Relaxed structures: P-4m2 AlInP2(100) [zincblende (110)] on P63mc InN(11-20)

3 cells of AlInP2(100) on 2 of InN(11-20), with [001] along [0001]; the film is strained by +2.2% and +0.6% in the plane and −0.7% along its normal. The learned potential PET-MAD placed the film on the substrate, for up to three pairs of terminations. DFT then relaxed up to 6 Å on each side of the interface, with the rest of the substrate held and the rest of the film rigid, and the same atoms of each slab alone.

The strained slab of P-4m2 AlInP2(100) [zincblende (110)] alone (15 Al, 15 In and 30 P atoms), relaxed in r2SCAN+rVV10:
60
Lattice="5.723 0 0 0 12.2644 0 0 0 32" pbc="T T F"
P 1.141 1.677 6.89
P 1.143 5.765 6.891
P 1.144 9.853 6.892
Al 2.154 3.724 7.538
Al 2.154 7.813 7.54
Al 2.153 11.902 7.539
In 5.391 1.675 8.987
In 5.391 5.763 8.987
In 5.391 9.851 8.988
P 3.868 3.719 9.137
P 3.869 7.808 9.139
P 3.869 11.896 9.137
P 1.216 1.677 11.052
Al 2.503 3.721 11.104
P 1.217 5.766 11.053
Al 2.503 7.81 11.105
P 1.217 9.854 11.053
Al 2.504 11.898 11.104
In 5.38 1.671 13.064
P 3.846 3.719 13.064
In 5.38 5.759 13.064
P 3.846 7.807 13.064
In 5.38 9.847 13.064
P 3.846 11.895 13.064
P 1.243 1.661 15.05
Al 2.522 3.708 15.05
P 1.243 5.749 15.05
Al 2.522 7.796 15.05
P 1.243 9.837 15.05
Al 2.522 11.884 15.05
In 5.38 1.671 17.038
P 3.846 3.719 17.037
In 5.38 5.759 17.038
P 3.846 7.807 17.037
In 5.38 9.847 17.038
P 3.846 11.895 17.037
P 1.243 1.661 19.024
Al 2.522 3.708 19.024
P 1.243 5.749 19.024
Al 2.522 7.796 19.024
P 1.243 9.837 19.024
Al 2.522 11.884 19.024
In 5.365 1.665 20.979
P 3.817 3.71 21.021
In 5.365 5.753 20.979
P 3.817 7.798 21.021
In 5.365 9.842 20.979
P 3.817 11.886 21.021
P 1.221 1.664 23.014
Al 2.497 3.709 23.047
P 1.221 5.752 23.014
Al 2.497 7.797 23.047
P 1.221 9.84 23.014
Al 2.497 11.885 23.047
In 4.959 1.665 24.547
In 4.959 5.753 24.547
In 4.959 9.841 24.547
P 3.659 3.708 25.11
P 3.659 7.796 25.11
P 3.659 11.884 25.11

The interface (15 Al, 67 In, 52 N and 30 P atoms), relaxed in r2SCAN+rVV10:
164
Lattice="5.723 0 0 0 12.2644 0 0 0 56" pbc="T T F"
N 0.712 1.997 7.36
N 3.573 4.13 7.363
N 0.712 8.13 7.36
N 3.573 10.263 7.363
In 2.737 2.245 7.609
In 5.599 3.882 7.612
In 2.737 8.377 7.609
In 5.599 10.014 7.612
In 0.01 0.993 9.112
In 2.872 5.137 9.114
In 0.01 7.125 9.112
In 2.872 11.269 9.114
N 3.57 1.031 9.157
N 0.709 5.1 9.158
N 3.57 7.163 9.157
N 0.709 11.232 9.158
N 0.695 2.032 10.913
N 3.556 4.099 10.914
N 0.695 8.164 10.913
N 3.556 10.231 10.914
In 2.865 2.053 10.951
In 0.003 4.077 10.952
In 2.865 8.185 10.951
In 0.003 10.209 10.952
In 0.011 1.022 12.693
N 3.566 1.022 12.693
N 0.705 5.11 12.693
In 2.872 5.11 12.693
In 0.011 7.154 12.693
N 3.566 7.154 12.693
N 0.705 11.242 12.693
In 2.872 11.242 12.693
N 0.705 2.044 14.463
In 2.872 2.044 14.463
In 0.011 4.088 14.463
N 3.566 4.088 14.463
N 0.705 8.176 14.463
In 2.872 8.176 14.463
In 0.011 10.22 14.463
N 3.566 10.22 14.463
In 0.011 1.022 16.233
N 3.566 1.022 16.233
N 0.705 5.11 16.233
In 2.872 5.11 16.233
In 0.011 7.154 16.233
N 3.566 7.154 16.233
N 0.705 11.242 16.233
In 2.872 11.242 16.233
N 0.705 2.044 18.003
In 2.872 2.044 18.003
In 0.011 4.088 18.003
N 3.566 4.088 18.003
N 0.705 8.176 18.003
In 2.872 8.176 18.003
In 0.011 10.22 18.003
N 3.566 10.22 18.003
In 0.011 1.022 19.774
N 3.566 1.022 19.774
N 0.705 5.11 19.774
In 2.872 5.11 19.774
In 0.011 7.154 19.774
N 3.566 7.154 19.774
N 0.705 11.242 19.774
In 2.872 11.242 19.774
N 0.705 2.044 21.544
In 2.872 2.044 21.544
In 0.011 4.088 21.544
N 3.566 4.088 21.544
N 0.705 8.176 21.544
In 2.872 8.176 21.544
In 0.011 10.22 21.544
N 3.566 10.22 21.544
In 0.011 1.022 23.314
N 3.566 1.022 23.314
N 0.705 5.11 23.314
In 2.872 5.11 23.314
In 0.011 7.154 23.314
N 3.566 7.154 23.314
N 0.705 11.242 23.314
In 2.872 11.242 23.314
In 0.012 4.108 25.042
In 5.711 10.154 25.012
In 2.887 2.029 25.106
N 0.715 2.07 25.082
N 3.573 4.086 25.081
N 0.671 8.119 25.129
In 2.837 8.166 25.085
N 3.553 10.201 25.108
N 0.756 11.212 26.675
In 0.028 0.939 26.786
N 0.761 5.19 26.816
N 3.587 0.963 26.875
In 2.931 5.14 26.864
N 3.495 7.204 26.898
In 2.89 11.196 26.917
In 5.651 7.21 26.962
In 0.1 3.78 28.212
N 3.747 3.999 28.462
In 0.1 10.405 28.536
N 0.74 1.838 28.633
In 2.881 1.995 28.642
In 2.648 8.048 28.697
N 0.522 8.305 28.741
N 3.452 10.086 28.773
In 5.67 0.371 30.28
P 3.742 10.481 30.492
In 4.223 4.34 30.666
P 3.4 6.67 30.734
In 5.277 8.341 30.752
P 3.714 1.921 31.003
P 0.824 4.334 32.289
Al 2.249 10.466 32.451
P 0.95 0.193 32.593
Al 2.116 2.245 32.665
Al 2.107 6.378 32.67
P 0.989 8.449 32.736
In 5.006 0.238 34.51
In 5.102 4.314 34.455
P 3.49 10.471 34.506
P 3.51 2.318 34.583
P 3.523 6.325 34.569
In 4.97 8.428 34.579
P 0.884 0.235 36.517
Al 2.163 2.282 36.517
P 0.884 4.323 36.517
Al 2.163 6.37 36.517
P 0.884 8.411 36.517
Al 2.163 10.458 36.517
In 5.021 0.245 38.504
P 3.487 2.293 38.504
In 5.021 4.333 38.504
P 3.487 6.382 38.504
In 5.021 8.421 38.504
P 3.487 10.47 38.504
P 0.884 0.235 40.49
Al 2.163 2.282 40.491
P 0.884 4.323 40.49
Al 2.163 6.37 40.491
P 0.884 8.411 40.49
Al 2.163 10.458 40.491
In 5.021 0.245 42.478
P 3.487 2.293 42.477
In 5.021 4.333 42.478
P 3.487 6.382 42.477
In 5.021 8.421 42.478
P 3.487 10.47 42.477
Al 2.146 2.296 44.436
Al 2.146 6.384 44.436
Al 2.146 10.472 44.436
P 0.858 0.252 44.49
P 0.858 4.34 44.49
P 0.858 8.428 44.49
P 3.51 2.294 46.406
P 3.51 6.382 46.406
P 3.51 10.47 46.406
In 5.032 0.249 46.554
In 5.032 4.337 46.554
In 5.032 8.425 46.554
Al 1.793 2.299 48.003
Al 1.793 6.387 48.003
Al 1.793 10.475 48.003
P 0.78 0.251 48.651
P 0.78 4.34 48.651
P 0.78 8.428 48.651

The strained slab of P-4m2 AlInP2(100) [zincblende (110)] alone (15 Al, 15 In and 30 P atoms), relaxed in r2SCAN+rVV10:
60
Lattice="5.723 0 0 0 12.2644 0 0 0 32" pbc="T T F"
P 3.341 2.324 6.887
P 3.341 6.412 6.887
P 3.341 10.501 6.887
In 4.65 0.28 7.442
In 4.65 4.368 7.442
In 4.65 8.457 7.442
Al 2.192 2.325 8.949
Al 2.192 6.413 8.949
Al 2.192 10.501 8.949
P 0.906 0.281 8.984
P 0.906 4.369 8.984
P 0.906 8.457 8.984
In 5.039 0.281 11.006
P 3.495 2.325 10.984
In 5.039 4.369 11.006
P 3.495 6.413 10.984
In 5.039 8.457 11.006
P 3.495 10.501 10.984
P 0.912 0.277 12.977
Al 2.191 2.325 12.977
P 0.912 4.365 12.977
Al 2.191 6.413 12.977
P 0.912 8.454 12.977
Al 2.191 10.501 12.977
In 5.049 0.287 14.964
P 3.515 2.336 14.964
In 5.049 4.376 14.964
P 3.515 6.424 14.964
In 5.049 8.464 14.964
P 3.515 10.512 14.964
P 0.912 0.277 16.95
Al 2.191 2.325 16.951
P 0.912 4.365 16.95
Al 2.191 6.413 16.951
P 0.912 8.454 16.95
Al 2.191 10.501 16.951
In 5.049 0.287 18.938
P 3.515 2.336 18.937
In 5.049 4.376 18.938
P 3.515 6.424 18.937
In 5.049 8.464 18.938
P 3.515 10.512 18.937
Al 2.173 2.338 20.896
Al 2.173 6.427 20.896
Al 2.173 10.515 20.896
P 0.886 0.294 20.95
P 0.886 4.382 20.95
P 0.886 8.47 20.95
P 3.538 2.336 22.866
P 3.538 6.424 22.866
P 3.538 10.512 22.866
In 5.06 0.291 23.014
In 5.06 4.38 23.014
In 5.06 8.468 23.014
Al 1.82 2.341 24.463
Al 1.82 6.429 24.463
Al 1.82 10.517 24.463
P 0.808 0.294 25.111
P 0.808 4.382 25.111
P 0.808 8.47 25.111
